Relaxed point defects in NiPdSi2 (P21/m)

Each is one defect in a periodic cell, named by the atoms that it adds and removes. Nearby atoms may have rearranged, and its site needn't be the most stable one. Unless it was free, the lattice is the bulk crystal's, which may come from another functional.

One interstitial C atom (CNi16Pd16Si32), relaxed in PBEsol with the lattice free:
65
Lattice="-5.3197 -6.7669 -5.7986 5.3098 -6.8448 5.8963 -5.4037 6.7589 5.8002" pbc="T T T"
Ni -5.322 -5.873 -4.005
Si -3.782 -7.607 -3.375
Si -3.735 -4.179 -3.36
Ni -5.418 -4.199 -1.809
Pd -2.748 -7.679 -1.084
Pd -2.731 -4.192 -1.12
Si -4.498 -5.898 -0.477
Si -4.526 -2.529 -0.438
Si -0.898 -11.053 0.507
Si -6.25 -4.249 0.492
Si -6.267 -0.872 0.481
Si -0.871 -0.842 0.461
Si -0.907 -7.653 0.56
Si -0.901 -4.29 0.567
Pd -2.688 0.834 1.106
Pd -8.08 0.856 1.107
Pd -2.666 -9.319 1.186
Pd -2.695 -5.923 1.173
Pd -8.073 -2.574 1.155
Pd -2.686 -2.549 1.172
Ni -5.364 -2.577 1.84
Ni -0.004 -2.54 1.814
Ni -5.401 0.819 1.775
Ni -0.003 -9.382 1.878
Ni -0.005 -5.983 1.948
Ni -5.364 -5.927 1.853
Si -3.862 -0.844 2.446
Si -3.63 2.576 2.45
Si 1.553 -7.653 2.538
Si -3.783 -7.595 2.537
Si -3.816 -4.242 2.511
Si 1.514 -4.242 2.514
Si -1.659 -9.375 3.432
Si -7.002 -2.585 3.395
Si -1.622 -2.584 3.401
Si -7.119 0.755 3.363
Si -1.649 0.838 3.356
Si -1.685 -5.995 3.456
Ni -0.112 -0.822 3.949
Ni -5.481 -0.826 4.048
Ni -0.112 -7.696 4.075
Ni -5.483 -4.272 4.053
Ni -0.105 -4.317 4.121
Ni -5.484 2.224 4.183
Pd -2.764 -4.256 4.745
Pd 2.56 -4.258 4.743
Pd -2.788 -0.87 4.685
Pd -2.775 2.534 4.69
Pd 2.604 -7.772 4.756
Pd -2.791 -7.724 4.774
Si 0.776 -2.526 5.307
Si -4.615 4.161 5.312
Si -4.588 -5.981 5.387
Si 0.804 -6.035 5.406
Si -4.587 -2.561 5.375
Si -4.561 0.717 5.52
Si -0.949 -0.737 6.184
Si -0.969 -4.225 6.414
Pd -2.76 -2.551 7
Pd -2.72 0.828 7.001
Ni -0.019 -2.257 7.455
C -0.137 -4.072 8.201
Si -1.431 -2.775 9.186
Si -1.682 0.752 9.263
Ni -0.148 -0.94 9.883
